Relaxed crystal structures

Na2MnF5 (C2/c), relaxed in r2SCAN+U:
{"group": "C2/c", "cell": {"a": 11.476, "b": 5.331, "c": 7.688, "beta": 115.14}, "sites": [["Mn", "4a", 0, 0, 0], ["Na", "8f", 0.1358, 0.4994, 0.2572], ["F", "4e", 0, 0.1795, 0.25], ["F", "8f", 0.163, 0.87, 0.1405], ["F", "8f", 0.0713, 0.2986, 0.9611]]}

Na2MnF5 (P4/mcc), relaxed in r2SCAN+U:
{"group": "P4/mcc", "cell": {"a": 5.571, "c": 7.968}, "sites": [["Mn", "2b", 0, 0, 0], ["Na", "4f", 0, 0.5, 0.25], ["F", "2a", 0, 0, 0.25], ["F", "8m", 0.3003, 0.15, 0]]}

NaMnF3 (I4/mcm), relaxed in r2SCAN+U:
{"group": "I4/mcm", "cell": {"a": 5.675, "c": 8.247}, "sites": [["Na", "4b", 0, 0.5, 0.25], ["Mn", "4c", 0, 0, 0], ["F", "4a", 0, 0, 0.25], ["F", "8h", 0.1687, 0.6687, 0]]}

MgF2 (Fd-3m), relaxed in r2SCAN+U:
{"group": "Fd-3m", "origin": 2, "cell": {"a": 8.598}, "sites": [["Mg", "8a", 0.125, 0.125, 0.125], ["F", "16c", 0, 0, 0]]}
